Relaxed structures from a DFT study of COH adsorbed on Mo(110)

They can include metastable forms and reference structures, such as a clean host or a free molecule. Learned potentials proposed many of the starting structures, and made any amorphous part.

A slab (CHMo64O), relaxed in rev-vdW-DF2 with the first 32 atoms held:
67
Lattice="10.9074 0 0 -3.6358 10.2836 0 0 0 22.5" pbc="T T F"
Mo 0 0 6
Mo 2.727 0 6
Mo 5.454 0 6
Mo 8.181 0 6
Mo -0.909 2.571 6
Mo 1.818 2.571 6
Mo 4.545 2.571 6
Mo 7.272 2.571 6
Mo -1.818 5.142 6
Mo 0.909 5.142 6
Mo 3.636 5.142 6
Mo 6.363 5.142 6
Mo -2.727 7.713 6
Mo 0 7.713 6
Mo 2.727 7.713 6
Mo 5.454 7.713 6
Mo 0.909 1.285 8.226
Mo 3.636 1.285 8.226
Mo 6.363 1.285 8.226
Mo 9.089 1.285 8.226
Mo 0 3.856 8.226
Mo 2.727 3.856 8.226
Mo 5.454 3.856 8.226
Mo 8.181 3.856 8.226
Mo -0.909 6.427 8.226
Mo 1.818 6.427 8.226
Mo 4.545 6.427 8.226
Mo 7.272 6.427 8.226
Mo -1.818 8.998 8.226
Mo 0.909 8.998 8.226
Mo 3.636 8.998 8.226
Mo 6.363 8.998 8.226
Mo 8.182 0.002 10.446
Mo -0.885 2.605 10.42
Mo 2.703 7.679 10.42
Mo 2.727 0 10.461
Mo 10.901 0.01 10.477
Mo 1.828 2.57 10.462
Mo 4.559 2.561 10.476
Mo 7.283 2.568 10.477
Mo 0.909 5.141 10.459
Mo 3.64 5.132 10.461
Mo 6.363 5.142 10.461
Mo 9.085 5.151 10.462
Mo -0.011 7.714 10.462
Mo 5.444 7.716 10.476
Mo 8.166 7.723 10.476
Mo 1.824 10.275 10.477
Mo 0.925 1.272 12.605
Mo 3.655 1.28 12.6
Mo 9.121 1.329 12.63
Mo -0.008 3.845 12.582
Mo 5.464 3.841 12.601
Mo 2.722 3.861 12.598
Mo 8.162 3.868 12.605
Mo -0.904 6.424 12.599
Mo 1.827 6.44 12.583
Mo 4.564 6.415 12.607
Mo 7.26 6.444 12.6
Mo -1.836 9.002 12.601
Mo 0.891 9.013 12.606
Mo 3.604 8.953 12.621
Mo 6.408 1.252 12.665
Mo 6.315 9.03 12.665
C 4.539 10.282 13.938
O 8.205 0.041 15.305
H 4.046 9.583 15.673

A slab (CHMo64O), relaxed in rev-vdW-DF2 with the first 32 atoms held:
67
Lattice="10.9074 0 0 -3.6358 10.2836 0 0 0 22.5" pbc="T T F"
Mo 0 0 6
Mo 2.727 0 6
Mo 5.454 0 6
Mo 8.181 0 6
Mo -0.909 2.571 6
Mo 1.818 2.571 6
Mo 4.545 2.571 6
Mo 7.272 2.571 6
Mo -1.818 5.142 6
Mo 0.909 5.142 6
Mo 3.636 5.142 6
Mo 6.363 5.142 6
Mo -2.727 7.713 6
Mo 0 7.713 6
Mo 2.727 7.713 6
Mo 5.454 7.713 6
Mo 0.909 1.285 8.226
Mo 3.636 1.285 8.226
Mo 6.363 1.285 8.226
Mo 9.089 1.285 8.226
Mo 0 3.856 8.226
Mo 2.727 3.856 8.226
Mo 5.454 3.856 8.226
Mo 8.181 3.856 8.226
Mo -0.909 6.427 8.226
Mo 1.818 6.427 8.226
Mo 4.545 6.427 8.226
Mo 7.272 6.427 8.226
Mo -1.818 8.998 8.226
Mo 0.909 8.998 8.226
Mo 3.636 8.998 8.226
Mo 6.363 8.998 8.226
Mo -0.885 2.605 10.42
Mo 2.703 7.679 10.42
Mo 4.543 10.282 10.446
Mo 2.727 0 10.461
Mo 10.901 0.009 10.477
Mo 1.828 2.57 10.461
Mo 4.559 2.561 10.476
Mo 7.282 2.568 10.477
Mo 0.909 5.142 10.459
Mo 3.64 5.133 10.462
Mo 6.363 5.142 10.461
Mo -1.822 5.152 10.462
Mo -0.01 7.714 10.462
Mo 5.442 7.715 10.477
Mo 8.166 7.723 10.476
Mo 1.824 10.274 10.478
Mo 0.927 1.271 12.606
Mo 3.653 1.282 12.6
Mo 9.122 1.332 12.622
Mo -0.009 3.843 12.583
Mo 5.464 3.84 12.6
Mo 2.722 3.859 12.599
Mo 8.161 3.868 12.607
Mo -0.904 6.423 12.599
Mo 1.826 6.439 12.582
Mo 4.564 6.416 12.605
Mo 7.262 6.443 12.601
Mo -1.837 9.003 12.6
Mo 0.892 9.012 12.605
Mo 3.604 8.954 12.63
Mo 6.41 1.254 12.665
Mo 6.316 9.033 12.664
C 8.184 0.003 13.938
O 4.518 10.243 15.305
H 8.681 0.698 15.674
